Relaxed crystal structures

Ag8Al3 (C2/m), relaxed in r2SCAN:
{"group": "C2/m", "cell": {"a": 9.262, "b": 3.869, "c": 10.552, "beta": 105.37}, "sites": [["Ag", "4i", 0.1842, 0, 0.2747], ["Ag", "4i", 0.2788, 0, 0.9111], ["Ag", "4i", 0.3695, 0, 0.5443], ["Ag", "4i", 0.4536, 0, 0.1828], ["Al", "2a", 0, 0, 0], ["Al", "4i", 0.095, 0, 0.6376]]}

Ag4Al7 (C2/m), relaxed in r2SCAN:
{"group": "C2/m", "cell": {"a": 18.557, "b": 2.901, "c": 6.851, "beta": 103.31}, "sites": [["Ag", "4i", 0.2767, 0, 0.1946], ["Ag", "4i", 0.3677, 0, 0.9056], ["Al", "2a", 0, 0, 0], ["Al", "4i", 0.0902, 0, 0.7284], ["Al", "4i", 0.1817, 0, 0.4511], ["Al", "4i", 0.4552, 0, 0.6334]]}

Sc3Ag4Al4 (Immm), relaxed in r2SCAN:
{"group": "Immm", "cell": {"a": 3.201, "b": 4.528, "c": 27.87}, "sites": [["Sc", "2a", 0, 0, 0], ["Sc", "4j", 0.5, 0, 0.3595], ["Ag", "4i", 0, 0, 0.2658], ["Ag", "4j", 0.5, 0, 0.0923], ["Al", "4i", 0, 0, 0.4533], ["Al", "4j", 0.5, 0, 0.1849]]}

Sc3Ag4Al4 (Immm), relaxed in r2SCAN:
{"group": "Immm", "cell": {"a": 13.753, "b": 7.179, "c": 4.215}, "sites": [["Sc", "2d", 0.5, 0, 0.5], ["Sc", "4e", 0.1193, 0, 0], ["Ag", "8n", 0.3264, 0.1944, 0], ["Al", "4f", 0.2237, 0.5, 0], ["Al", "4h", 0, 0.1816, 0.5]]}

Y3Ag4Al4 (Immm), relaxed in r2SCAN:
{"group": "Immm", "cell": {"a": 14.349, "b": 7.222, "c": 4.41}, "sites": [["Y", "2d", 0.5, 0, 0.5], ["Y", "4e", 0.1238, 0, 0], ["Ag", "8n", 0.3274, 0.1937, 0], ["Al", "4f", 0.2207, 0.5, 0], ["Al", "4h", 0, 0.1817, 0.5]]}

Sc3Ag4Al4 (Immm), relaxed in LDA:
{"group": "Immm", "cell": {"a": 3.124, "b": 4.453, "c": 27.417}, "sites": [["Sc", "2a", 0, 0, 0], ["Sc", "4j", 0.5, 0, 0.3597], ["Ag", "4i", 0, 0, 0.2659], ["Ag", "4j", 0.5, 0, 0.0926], ["Al", "4i", 0, 0, 0.4531], ["Al", "4j", 0.5, 0, 0.1852]]}

TbAg8Al4 (I4/mmm), relaxed in r2SCAN:
{"group": "I4/mmm", "cell": {"a": 9.23, "c": 5.357}, "sites": [["Tb", "2a", 0, 0, 0], ["Ag", "8i", 0.3429, 0, 0], ["Ag", "8j", 0.2829, 0.5, 0], ["Al", "8f", 0.25, 0.25, 0.25]]}

TbAg8Al4 (I4/mmm), relaxed in r2SCAN:
{"group": "I4/mmm", "cell": {"a": 9.365, "c": 5.409}, "sites": [["Tb", "2a", 0, 0, 0], ["Al", "8i", 0.3548, 0, 0], ["Ag", "8j", 0.2795, 0.5, 0], ["Ag", "8f", 0.25, 0.25, 0.25]]}

NaAg8Al4 (I4/mmm), relaxed in r2SCAN:
{"group": "I4/mmm", "cell": {"a": 9.238, "c": 5.361}, "sites": [["Na", "2a", 0, 0, 0], ["Ag", "8i", 0.3421, 0, 0], ["Ag", "8j", 0.2805, 0.5, 0], ["Al", "8f", 0.25, 0.25, 0.25]]}

SrAg8Al4 (I4/mmm), relaxed in r2SCAN:
{"group": "I4/mmm", "cell": {"a": 9.383, "c": 5.37}, "sites": [["Sr", "2a", 0, 0, 0], ["Ag", "8i", 0.3464, 0, 0], ["Ag", "8j", 0.2787, 0.5, 0], ["Al", "8f", 0.25, 0.25, 0.25]]}

SrAg8Al4 (I4/mmm), relaxed in r2SCAN:
{"group": "I4/mmm", "cell": {"a": 9.547, "c": 5.416}, "sites": [["Sr", "2a", 0, 0, 0], ["Al", "8i", 0.3588, 0, 0], ["Ag", "8j", 0.264, 0.5, 0], ["Ag", "8f", 0.25, 0.25, 0.25]]}
